Relaxed point defects in La3SrZnLiSb2O12 (Pc)

Each is one defect in a periodic cell, named by the atoms that it adds and removes. Nearby atoms may have rearranged, and its site needn't be the most stable one. Unless it was free, the lattice is the bulk crystal's, which may come from another functional.

One O vacancy (La12Li4O47Sb8Sr4Zn4, charge +2), loosely relaxed in r2SCAN:
79
Lattice="-6.4885 0 -9.2108 9.7621 -5.7032 0.0012 -9.7621 -5.7032 -0.0012" pbc="T T T"
O -13.227 -7.14 -8.559
O -8.367 -9.794 -8.512
O -3.506 -7.24 -8.503
O -8.341 -4.186 -8.493
O -6.128 -5.86 -8.059
O 3.562 -5.88 -8.094
O -1.163 -5.622 -8.07
Sr -3.248 -9.766 -8.039
La -8.132 -7.331 -7.964
Sr -3.157 -4.114 -8.023
La -8.187 -1.686 -8.02
O -5.885 -8.823 -7.706
O -0.987 -8.348 -7.749
O -5.914 -3.076 -7.734
O -10.704 -7.86 -7.635
Zn -4.841 -7.164 -6.905
Li 0.049 -4.352 -6.915
Zn -4.861 -1.44 -6.925
Li -9.681 -4.188 -6.713
O -3.936 -11.184 -6.096
O 0.993 -5.991 -6.076
O -3.865 -5.52 -6.07
O -8.738 -5.961 -6.035
La -1.609 -6.884 -5.846
La -6.521 -4.493 -5.799
La 3.236 -4.529 -5.801
O -3.682 -2.714 -5.788
O -8.468 -8.744 -5.683
O -3.57 -8.378 -5.744
O -8.474 -3.052 -5.725
La -1.69 -1.356 -5.487
O -6.273 -6.975 -5.393
O 3.448 -7.004 -5.4
O -11.18 -4.531 -5.417
O -1.422 -4.329 -5.428
Sb -3.252 -10.005 -4.646
Sb 1.648 -7.152 -4.618
Sb -8.067 -7.141 -4.587
Sb -3.26 -4.293 -4.644
O -5.099 -9.883 -3.894
O -0.191 -7.261 -3.904
O -5.091 -4.22 -3.866
O -0.1 -1.578 -3.745
Sr -4.736 -7.303 -3.472
O 6.923 -5.879 -3.503
O -2.748 -5.78 -3.461
O 1.995 -5.533 -3.473
La -0.015 -4.1 -3.46
La -0.042 -9.747 -3.43
O -7.744 -5.53 -3.429
Sr -4.851 -1.641 -3.422
O -2.529 -3.055 -3.274
O -2.529 -8.903 -3.153
O -7.438 -8.285 -3.075
O 2.224 -8.308 -3.109
Li -1.591 -7.097 -2.343
Zn 3.292 -4.269 -2.316
Zn -6.51 -4.245 -2.288
Li -1.643 -1.481 -2.269
O -0.695 -11.113 -1.481
O 4.239 -5.939 -1.453
O -0.599 -5.425 -1.495
O -5.416 -5.796 -1.341
La 6.548 -4.663 -1.277
La -3.181 -4.372 -1.319
La -8.308 -6.893 -1.242
La 1.573 -6.891 -1.21
O -5.138 -8.798 -1.138
O -0.356 -8.345 -1.128
O -5.266 -3.046 -1.145
O -0.425 -2.685 -1.123
O 6.695 -7.12 -0.769
O -7.982 -4.435 -0.795
O 1.83 -4.384 -0.779
O -3.076 -6.765 -0.594
Sb -4.926 -7.206 -0.101
Sb -0.028 -9.947 -0.014
Sb 4.848 -7.164 0.001
Sb 0.005 -4.269 -0.011

One O vacancy (La30Li10O119Sb20Sr10Zn10), loosely relaxed in r2SCAN:
199
Lattice="-6.4885 -5.7032 -9.2108 9.7621 -11.4064 0.0012 -3.2735 -11.4064 9.2095" pbc="T T T"
O 1.415 -15.507 -8.51
O -1.182 -11.266 -8.053
O 3.546 -17.255 -8.048
Sr -3.11 -9.723 -8.018
O -0.935 -13.931 -7.733
O -5.974 -8.804 -7.677
Li -0.034 -15.676 -6.95
Li -0.025 -9.968 -6.915
Zn -4.881 -7.16 -6.905
O 1.003 -17.399 -6.077
O 1.02 -11.687 -6.074
O -3.895 -11.174 -6.065
O -3.92 -5.478 -6.081
La 3.209 -15.929 -5.806
O -3.578 -14.052 -5.757
La -1.61 -12.569 -5.824
La -6.558 -10.222 -5.802
O 1.287 -20.163 -5.722
O 1.298 -14.452 -5.721
O -3.637 -8.382 -5.7
La -1.638 -7.011 -5.688
O 3.466 -18.401 -5.359
O -1.417 -15.799 -5.394
O 3.482 -12.69 -5.349
O -1.427 -10.066 -5.347
Sb 1.645 -18.563 -4.612
Sb -3.259 -15.673 -4.647
Sb 1.658 -12.855 -4.611
Sb -3.273 -9.997 -4.591
Sb -3.255 -4.309 -4.623
O -0.196 -18.671 -3.895
O 4.649 -15.594 -3.884
O -5.113 -15.548 -3.924
O -0.187 -12.957 -3.895
O -5.133 -9.908 -3.866
O -0.178 -7.284 -3.847
O 1.965 -22.65 -3.457
O -2.812 -17.213 -3.493
O 1.969 -16.94 -3.462
La -0.054 -15.453 -3.454
O -2.814 -11.53 -3.452
O 1.972 -11.239 -3.455
O -2.816 -5.854 -3.477
La -0.068 -21.166 -3.423
Sr -4.777 -13.028 -3.41
Sr 5.009 -13.047 -3.403
La -0.046 -9.77 -3.411
Sr -4.789 -7.337 -3.399
O -2.552 -14.551 -3.164
O -2.54 -3.183 -3.155
O -2.561 -20.247 -3.115
O 2.216 -19.722 -3.092
O -7.542 -14.021 -3.092
O 2.217 -14.022 -3.094
O -2.574 -8.851 -3.129
O 2.241 -8.299 -3.084
Zn 3.273 -21.366 -2.276
Li -1.656 -18.522 -2.327
Zn -6.49 -15.66 -2.308
Zn 3.276 -15.655 -2.287
Li -1.665 -12.831 -2.335
Zn 3.283 -9.946 -2.286
Li -1.669 -7.136 -2.301
O -5.637 -17.321 -1.571
O -0.609 -22.525 -1.475
O 4.213 -17.345 -1.454
O -0.606 -16.808 -1.506
O 4.215 -11.642 -1.465
O -0.63 -11.123 -1.468
O -0.622 -5.414 -1.484
O -5.537 -11.648 -1.449
La -3.225 -15.933 -1.307
La 1.572 -24.005 -1.198
La -3.284 -21.563 -1.182
La 1.575 -18.287 -1.203
La 6.502 -15.937 -1.225
La 1.569 -12.605 -1.198
La -3.259 -10.233 -1.206
La 6.5 -10.232 -1.212
La 1.574 -6.874 -1.21
O -0.354 -25.447 -1.113
O -0.326 -19.768 -1.114
O -5.229 -14.464 -1.117
O 4.526 -14.452 -1.123
O -0.359 -14.059 -1.111
O -5.233 -8.747 -1.113
O 4.532 -8.717 -1.123
O -0.339 -8.361 -1.115
O -0.338 -2.654 -1.124
O -5.212 -20.024 -1.007
O 1.825 -15.811 -0.75
O -3.062 -12.722 -0.765
O 6.692 -12.727 -0.778
O 1.829 -10.13 -0.763
O -3.066 -7.007 -0.759
O 1.848 -21.538 -0.747
O -3.007 -18.344 -0.748
O -7.953 -15.794 -0.745
O 1.831 -4.413 -0.748
Sb -0.013 -27.055 -0.002
Sb 0.025 -21.37 -0.004
Sb 4.858 -18.535 0.009
Sb -0.005 -15.665 -0.006
Sb -4.898 -12.854 0.001
Sb 4.858 -12.832 -0.003
Sb 0.014 -9.958 0
Sb 4.861 -7.097 0.003
Sb 0.003 -4.249 -0.006
Sb -4.91 -18.322 0.126
O -1.822 -21.261 0.714
O -6.899 -18.674 0.728
O 2.992 -18.634 0.723
O -1.872 -15.574 0.689
O -6.763 -12.951 0.723
O 2.993 -12.942 0.716
O -1.835 -9.845 0.707
O 2.993 -7.22 0.705
O -1.855 -4.152 0.685
O 0.336 -22.987 1.148
O 0.33 -17.277 1.138
O 0.324 -11.58 1.145
O 5.31 -11.287 1.129
O 0.317 -5.873 1.14
La -1.708 -24.441 1.157
Sr 3.366 -21.191 1.202
La -1.692 -18.788 1.169
O 5.298 -16.994 1.151
Sr -6.451 -15.468 1.203
Sr 3.35 -15.49 1.206
La -1.694 -13.064 1.154
La 8.044 -13.066 1.173
O -4.449 -11.32 1.154
Sr 3.365 -9.769 1.181
La -1.705 -7.352 1.178
O 0.581 -25.904 1.521
O 0.59 -20.212 1.519
O 5.551 -19.66 1.485
O 0.552 -14.498 1.516
O -4.225 -14.012 1.477
O 5.547 -13.953 1.48
O 0.579 -8.795 1.514
O -4.151 -19.611 1.577
Zn 1.635 -24.266 2.322
Zn 1.639 -18.567 2.317
Li 6.451 -15.686 2.269
Zn 1.635 -12.861 2.322
Li -3.304 -9.987 2.273
Zn 1.642 -7.146 2.306
Li -3.183 -15.584 2.428
O 2.585 -22.58 3.147
O -2.296 -17.415 3.116
O -2.272 -11.725 3.101
O 2.588 -11.168 3.116
O -2.266 -5.993 3.131
O 2.56 -16.864 3.167
La -0.05 -21.628 3.405
La 4.869 -18.281 3.401
La -0.027 -15.923 3.427
La -4.897 -12.576 3.386
La 4.866 -12.584 3.392
La -0.069 -10.225 3.402
O 2.904 -25.494 3.473
O -1.966 -20.177 3.527
O 2.891 -19.765 3.49
O -1.959 -14.475 3.488
O 2.882 -14.068 3.489
O -1.978 -8.753 3.482
O 5.062 -21.501 3.838
O 0.195 -18.383 3.843
O -4.698 -15.889 3.786
O 5.061 -15.793 3.844
O 0.195 -6.989 3.843
O 0.198 -12.694 3.858
Sb 3.225 -21.384 4.607
Sb -1.62 -18.558 4.601
Sb 3.23 -15.672 4.622
Sb -1.629 -12.859 4.592
Sb -1.624 -7.156 4.599
O 1.365 -21.279 5.33
O 6.293 -18.671 5.314
O -3.476 -12.994 5.291
O 1.371 -15.566 5.37
O 3.676 -22.934 5.736
O 3.68 -17.215 5.748
O -1.307 -16.931 5.73
O -1.347 -11.212 5.694
Sr 1.722 -18.71 5.819
La -3.337 -15.46 5.779
Sr 1.721 -13.023 5.847
La -3.349 -9.744 5.788
O 3.916 -20.26 6.087
O -1.06 -14.019 6.114
Li 4.828 -24.24 6.873
Li 4.811 -18.511 6.888
Zn 0.02 -15.591 6.978
O 5.838 -22.505 7.732
O 0.951 -17.289 7.763
La -1.667 -12.573 8.007
O 3.418 -18.372 8.446

One O vacancy (La30Li10O119Sb20Sr10Zn10, charge +1, atomic moments summing to 0.6 μB), relaxed in r2SCAN:
199
Lattice="-6.4885 -5.7032 -9.2108 9.7621 -11.4064 0.0012 -3.2735 -11.4064 9.2095" pbc="T T T"
O 1.427 -15.522 -8.502
O 3.57 -17.268 -8.064
O -1.187 -11.255 -8.065
Sr -3.149 -9.763 -8.005
O -0.938 -13.925 -7.721
O -5.928 -8.79 -7.696
Li -0.037 -15.675 -6.945
Li -0.024 -9.968 -6.92
Zn -4.879 -7.147 -6.894
O 1.003 -17.392 -6.075
O 1.013 -11.686 -6.071
O -3.894 -11.181 -6.055
O -3.922 -5.478 -6.081
La 3.206 -15.923 -5.8
La -1.616 -12.569 -5.813
La -6.559 -10.213 -5.804
O 1.289 -20.156 -5.72
O 1.295 -14.448 -5.72
O -3.591 -14.056 -5.749
O -3.656 -8.383 -5.714
La -1.669 -7.018 -5.605
O 3.46 -18.394 -5.357
O -1.422 -15.799 -5.387
O 3.475 -12.688 -5.354
O -1.434 -10.04 -5.361
Sb 1.643 -18.557 -4.608
Sb -3.26 -15.67 -4.635
Sb 1.654 -12.851 -4.605
Sb -3.279 -9.99 -4.59
Sb -3.259 -4.302 -4.625
O -0.198 -18.664 -3.892
O -5.115 -15.559 -3.897
O 4.649 -15.592 -3.882
O -0.189 -12.954 -3.891
O -5.137 -9.906 -3.865
O -0.168 -7.28 -3.817
O 1.96 -22.639 -3.453
O -2.811 -17.197 -3.464
O 1.971 -16.934 -3.461
La -0.051 -15.455 -3.453
O 1.972 -11.235 -3.453
O -2.818 -5.857 -3.486
La -0.064 -21.149 -3.421
Sr -4.779 -13.009 -3.412
Sr 5 -13.04 -3.401
O -2.803 -11.514 -3.448
La -0.049 -9.78 -3.406
Sr -4.809 -7.334 -3.385
O -2.552 -14.528 -3.169
O -2.535 -3.187 -3.155
O -2.569 -20.242 -3.104
O 2.216 -19.714 -3.086
O -7.544 -14.009 -3.088
O 2.216 -14.019 -3.091
O -2.577 -8.827 -3.144
O 2.243 -8.304 -3.09
Zn 3.269 -21.359 -2.272
Li -1.655 -18.508 -2.319
Zn 3.276 -15.651 -2.282
Zn -6.493 -15.638 -2.296
Li -1.66 -12.819 -2.333
Li 8.088 -12.831 -2.336
Zn 3.283 -9.948 -2.281
Li -1.673 -7.133 -2.277
O -0.636 -22.509 -1.468
O -5.547 -17.284 -1.484
O -0.617 -16.803 -1.493
O 4.214 -11.64 -1.462
O -0.636 -11.122 -1.462
O -0.627 -5.41 -1.478
O 4.212 -17.338 -1.446
O -5.536 -11.636 -1.438
La -3.209 -15.857 -1.301
La 1.567 -23.991 -1.199
La -3.248 -21.642 -1.213
La 1.574 -18.278 -1.2
La 6.5 -15.93 -1.21
La 1.57 -12.604 -1.195
La -3.259 -10.228 -1.204
La 6.498 -10.228 -1.21
La 1.566 -6.887 -1.21
O -0.347 -25.45 -1.112
O -5.2 -20.094 -1.06
O -0.339 -19.748 -1.102
O -5.239 -14.454 -1.117
O 4.527 -14.45 -1.119
O -0.372 -14.057 -1.108
O -5.233 -8.744 -1.109
O 4.528 -8.728 -1.11
O -0.348 -8.363 -1.111
O -0.351 -2.654 -1.127
O -7.943 -15.811 -0.751
O 1.82 -15.801 -0.75
O -3.067 -12.737 -0.761
O 6.693 -12.723 -0.774
O 1.823 -10.126 -0.76
O -3.066 -7.001 -0.753
O 1.83 -4.408 -0.756
O 1.828 -21.525 -0.747
O -3.039 -18.277 -0.681
Sb -0.003 -27.053 -0.002
Sb 0.009 -21.354 0.004
Sb -4.919 -18.47 0.023
Sb 4.858 -18.53 0.014
Sb -0.005 -15.656 0
Sb -4.904 -12.849 0.009
Sb 4.856 -12.83 -0.001
Sb 0.009 -9.957 0.005
Sb 4.854 -7.104 0.007
Sb 0.005 -4.248 -0.004
O -1.842 -21.234 0.716
O -6.82 -18.611 0.725
O 2.992 -18.632 0.726
O -1.867 -15.564 0.708
O -6.773 -12.944 0.723
O 2.993 -12.936 0.721
O -1.84 -9.849 0.713
O 2.988 -7.21 0.712
O -1.843 -4.138 0.702
O 0.336 -17.268 1.148
O 5.312 -11.284 1.132
O 0.323 -5.866 1.145
La -1.709 -24.453 1.175
O 0.319 -22.975 1.15
Sr 3.365 -21.191 1.202
La -1.657 -18.768 1.211
O 5.302 -16.989 1.155
Sr -6.471 -15.456 1.209
Sr 3.35 -15.486 1.204
La 8.043 -13.057 1.177
La -1.699 -13.048 1.168
O 0.323 -11.576 1.152
O -4.444 -11.326 1.167
Sr 3.36 -9.773 1.186
La -1.706 -7.354 1.187
O 0.594 -25.908 1.52
O 0.579 -20.2 1.528
O 5.552 -19.657 1.488
O 0.551 -14.488 1.518
O -4.239 -14.024 1.478
O 5.55 -13.95 1.482
O 0.575 -8.793 1.52
O -4.184 -19.515 1.571
Zn 1.633 -24.254 2.325
Zn 1.654 -18.562 2.322
Li 6.45 -15.68 2.277
Zn 1.637 -12.856 2.319
Li -3.304 -9.981 2.281
Zn 1.636 -7.151 2.313
Li -3.186 -15.567 2.471
O 2.583 -22.577 3.145
O -2.3 -17.396 3.134
O -2.269 -11.707 3.131
O 2.584 -11.17 3.135
O -2.269 -5.986 3.134
O 2.568 -16.86 3.168
La -0.057 -21.626 3.417
La 4.868 -18.275 3.404
La -0.025 -15.914 3.425
La -4.898 -12.569 3.4
La 4.872 -12.582 3.391
La -0.065 -10.216 3.407
O 2.905 -25.49 3.474
O -1.982 -20.156 3.509
O 2.893 -19.764 3.494
O -1.966 -14.463 3.507
O 2.881 -14.058 3.499
O -1.978 -8.748 3.492
O 5.062 -21.5 3.84
O 0.187 -18.38 3.834
O -4.701 -15.902 3.784
O 0.191 -6.978 3.846
O 5.061 -15.784 3.854
O 0.196 -12.689 3.858
Sb 3.225 -21.385 4.609
Sb -1.621 -18.553 4.607
Sb 3.229 -15.668 4.624
Sb -1.621 -12.851 4.609
Sb -1.625 -7.146 4.604
O 1.366 -21.282 5.332
O 6.292 -18.664 5.32
O -3.466 -12.981 5.317
O 1.368 -15.561 5.36
O 3.675 -22.937 5.735
O -1.304 -16.93 5.741
O -1.319 -11.225 5.747
Sr 1.718 -18.726 5.808
O 3.674 -17.214 5.758
La -3.339 -15.457 5.785
Sr 1.724 -13.006 5.807
La -3.347 -9.736 5.78
O 3.92 -20.264 6.09
O -1.05 -14.008 6.133
Li 4.817 -18.529 6.884
Zn 0.009 -15.634 6.944
O 5.849 -22.51 7.735
O 0.954 -17.312 7.752
La -1.731 -12.575 8.001
O 3.421 -18.4 8.452

One O vacancy (La12Li4O47Sb8Sr4Zn4, charge +2), loosely relaxed in HSE06:
79
Lattice="-6.4885 0 -9.2108 9.7621 -5.7032 0.0012 -9.7621 -5.7032 -0.0012" pbc="T T T"
Sb -1.636 -7.164 -9.208
O -13.222 -7.159 -8.585
O -8.369 -9.775 -8.536
O -3.501 -7.257 -8.519
O -8.338 -4.168 -8.513
O -6.154 -5.859 -8.066
O 3.548 -5.87 -8.102
O -1.19 -5.625 -8.069
Sr -3.242 -9.753 -8.037
La -8.145 -7.344 -7.97
Sr -3.158 -4.114 -8.019
La -8.179 -1.704 -8.019
O -5.897 -8.833 -7.699
O -0.987 -8.329 -7.739
O -5.928 -3.092 -7.722
O -10.724 -7.808 -7.633
Zn -4.84 -7.165 -6.905
Li 0.051 -4.368 -6.916
Zn -4.855 -1.447 -6.92
Li -9.675 -4.176 -6.697
O -3.919 -11.17 -6.103
O 1.004 -6.011 -6.091
O -3.863 -5.505 -6.07
O -8.726 -5.979 -6.035
La -1.61 -6.861 -5.845
La -6.521 -4.516 -5.806
La 3.224 -4.548 -5.81
O -3.652 -2.712 -5.777
O -8.439 -8.742 -5.684
O -3.552 -8.385 -5.741
O -8.445 -3.054 -5.714
La -1.685 -1.335 -5.476
O -6.275 -6.959 -5.372
O 3.449 -6.989 -5.376
O -11.185 -4.544 -5.403
O -1.421 -4.345 -5.409
Sb -3.249 -10.006 -4.639
Sb -8.066 -7.146 -4.584
Sb 1.645 -7.147 -4.62
Sb -3.255 -4.294 -4.641
O -5.1 -9.872 -3.924
O -0.191 -7.277 -3.929
O -5.093 -4.202 -3.889
O -0.099 -1.596 -3.768
Sr -4.731 -7.318 -3.475
O 6.903 -5.884 -3.511
O -2.782 -5.784 -3.461
O 1.973 -5.536 -3.479
La -0.014 -4.078 -3.459
La -0.058 -9.722 -3.427
O -7.772 -5.529 -3.438
Sr -4.847 -1.65 -3.416
O -2.535 -3.081 -3.257
O -2.533 -8.92 -3.153
O -7.448 -8.272 -3.068
O 2.208 -8.294 -3.105
Li -1.594 -7.091 -2.349
Zn 3.292 -4.272 -2.32
Zn -6.51 -4.236 -2.287
Li -1.65 -1.485 -2.267
O -0.681 -11.093 -1.488
O 4.251 -5.957 -1.454
O -0.594 -5.405 -1.502
O -5.417 -5.816 -1.346
La 6.557 -4.674 -1.288
La -3.18 -4.405 -1.324
La -8.304 -6.873 -1.249
La 1.569 -6.867 -1.212
O -5.117 -8.812 -1.133
O -0.326 -8.34 -1.125
O -5.239 -3.055 -1.128
O -0.391 -2.68 -1.115
O -7.985 -4.442 -0.77
O 1.828 -4.406 -0.755
O 6.697 -7.1 -0.746
O -3.09 -6.758 -0.576
Sb -4.925 -7.22 -0.117
Sb -0.036 -9.939 -0.014
Sb 0.005 -4.267 -0.012

One O vacancy (La12Li4O47Sb8Sr4Zn4, charge +1, atomic moments summing to 0.6 μB), relaxed in HSE06:
79
Lattice="-6.4885 0 -9.2108 9.7621 -5.7032 0.0012 -9.7621 -5.7032 -0.0012" pbc="T T T"
Sb -1.625 -7.15 -9.202
O -3.553 -1.533 -8.553
O -8.348 -9.801 -8.543
O -3.492 -7.263 -8.519
O -8.357 -4.162 -8.544
O -6.176 -5.871 -8.078
O 3.538 -5.87 -8.078
O -1.192 -5.616 -8.056
Sr -3.195 -9.753 -8.014
La -8.167 -7.379 -8.016
Sr -3.112 -4.058 -8.035
La -8.184 -1.693 -8.026
O -5.903 -8.831 -7.689
O -0.967 -8.299 -7.726
O -5.972 -3.104 -7.702
O -10.686 -8.053 -7.643
Zn -4.841 -7.158 -6.901
Li 0.02 -4.319 -6.929
Zn -4.856 -1.456 -6.931
Li -9.684 -4.176 -6.738
O -3.924 -11.163 -6.085
O -8.754 -6.015 -6.083
O 1.01 -6.012 -6.084
O -3.869 -5.475 -6.089
La -1.615 -6.846 -5.839
La 3.236 -4.551 -5.797
La -6.526 -4.525 -5.806
O -3.616 -2.684 -5.762
O -8.424 -8.763 -5.689
O -3.548 -8.382 -5.732
O -8.446 -3.061 -5.712
La -11.413 -7.01 -5.585
O -6.272 -6.958 -5.36
O 3.456 -6.99 -5.364
O -11.181 -4.52 -5.405
O -1.417 -4.36 -5.38
Sb -3.246 -10.005 -4.63
Sb -8.076 -7.152 -4.61
Sb 1.649 -7.156 -4.614
Sb -3.261 -4.282 -4.641
O -5.091 -9.881 -3.886
O -0.193 -7.28 -3.928
O -5.099 -4.161 -3.911
O -0.128 -1.604 -3.832
O 6.927 -5.867 -3.502
O -2.807 -5.799 -3.484
O -7.807 -5.522 -3.487
O 1.97 -5.545 -3.469
La -0.057 -9.723 -3.422
Sr -4.741 -7.345 -3.416
La -0.01 -4.06 -3.448
Sr -4.814 -1.631 -3.411
O -2.543 -3.117 -3.212
O -2.528 -8.914 -3.146
O -7.485 -8.289 -3.086
O 2.206 -8.302 -3.092
Li -1.617 -7.099 -2.33
Zn -6.493 -4.249 -2.293
Zn 3.302 -4.228 -2.268
Li -1.657 -1.456 -2.275
O -0.646 -11.091 -1.491
O -5.52 -5.896 -1.507
O -0.593 -5.399 -1.511
O 4.25 -5.932 -1.44
La -3.21 -4.477 -1.321
La -8.237 -6.875 -1.245
La 1.576 -6.865 -1.206
La 6.523 -4.595 -1.25
O -5.143 -8.708 -1.065
O -0.313 -8.348 -1.113
O -5.213 -3.046 -1.122
O -0.357 -2.669 -1.117
O 6.702 -7.036 -0.741
O -3.047 -6.845 -0.675
O -7.956 -4.447 -0.746
O 1.826 -4.416 -0.743
Sb -0.007 -9.952 -0.007
Sb -4.923 -7.07 -0.001
Sb -0.004 -4.264 -0.011

One O vacancy (La12Li4O47Sb8Sr4Zn4), loosely relaxed in HSE06:
79
Lattice="-6.4885 0 -9.2108 9.7621 -5.7032 0.0012 -9.7621 -5.7032 -0.0012" pbc="T T T"
Sb -1.616 -7.136 -9.201
Sb -11.412 -6.941 -9.102
O -8.371 -4.154 -8.564
O -8.332 -9.819 -8.549
O -3.486 -7.269 -8.519
O -3.627 -1.593 -8.521
La -8.198 -7.396 -8.062
O -6.187 -5.877 -8.086
Sr -3.163 -9.751 -7.999
O 3.536 -5.862 -8.049
O -1.204 -5.611 -8.041
Sr -3.087 -4.016 -8.047
La -8.179 -1.671 -8.046
O -5.909 -8.829 -7.685
O -0.954 -8.276 -7.72
O -6.01 -3.121 -7.678
O -10.645 -8.184 -7.636
Zn -4.845 -7.157 -6.898
Li -0.023 -4.267 -6.93
Zn -4.87 -1.468 -6.922
Li -9.664 -4.178 -6.793
O -3.921 -11.161 -6.072
O -8.768 -6.039 -6.123
O 1.021 -6.029 -6.085
O -3.878 -5.457 -6.101
La -1.617 -6.843 -5.823
La 3.234 -4.552 -5.789
La -6.531 -4.545 -5.8
O -8.415 -8.784 -5.687
O -3.554 -8.384 -5.728
La -11.383 -6.98 -5.696
O -8.434 -3.07 -5.71
O -3.586 -2.672 -5.744
O -6.273 -6.972 -5.35
O -11.181 -4.492 -5.407
O -1.412 -4.387 -5.357
O 3.47 -6.99 -5.34
Sb -3.243 -10.006 -4.619
Sb -8.092 -7.157 -4.632
Sb 1.653 -7.166 -4.608
Sb -3.257 -4.281 -4.637
O -5.089 -9.884 -3.864
O -0.193 -7.303 -3.93
O -5.099 -4.139 -3.924
O -0.156 -1.605 -3.887
O -2.836 -5.825 -3.5
O 6.939 -5.85 -3.487
O 1.96 -5.554 -3.464
O -7.828 -5.516 -3.536
La -0.061 -9.742 -3.426
Sr -4.759 -7.364 -3.37
La -0.016 -4.043 -3.429
Sr -4.781 -1.624 -3.397
O -2.551 -3.155 -3.171
O -2.534 -8.903 -3.14
O 2.21 -8.311 -3.082
O 2.245 -2.595 -3.097
Li -1.648 -7.132 -2.327
Zn -6.481 -4.252 -2.297
Li -1.655 -1.408 -2.288
Zn 3.304 -4.196 -2.229
O -5.613 -5.932 -1.586
O -0.606 -11.097 -1.494
O -0.593 -5.396 -1.513
O 4.243 -5.913 -1.432
La -3.225 -4.552 -1.314
La -8.155 -6.874 -1.22
La 1.576 -6.864 -1.206
La 6.486 -4.511 -1.208
O -0.305 -8.356 -1.106
O -5.19 -3.034 -1.119
O -0.324 -2.659 -1.112
O -5.174 -8.643 -1.017
O 6.701 -6.974 -0.739
O -3.021 -6.924 -0.75
O -7.932 -4.435 -0.72
O 1.826 -4.43 -0.732
Sb 0.011 -9.967 -0.005
Sb -0.009 -4.26 -0.01
